Relaxed crystal structures

NaNb4O5Cl (P4/mmm), relaxed in r2SCAN:
{"group": "P4/mmm", "cell": {"a": 4.146, "c": 9.305}, "sites": [["Na", "1a", 0, 0, 0], ["Nb", "2e", 0, 0.5, 0.5], ["Nb", "2h", 0.5, 0.5, 0.2851], ["O", "1b", 0, 0, 0.5], ["O", "4i", 0, 0.5, 0.2749], ["Cl", "1c", 0.5, 0.5, 0]]}

Na2Nb4O5Cl2 (I4/mmm), relaxed in r2SCAN:
{"group": "I4/mmm", "cell": {"a": 4.152, "c": 22.936}, "sites": [["Na", "4e", 0, 0, 0.1708], ["Nb", "4c", 0, 0.5, 0], ["Nb", "4e", 0, 0, 0.4122], ["O", "2a", 0, 0, 0], ["O", "8g", 0, 0.5, 0.0917], ["Cl", "4e", 0, 0, 0.2998]]}
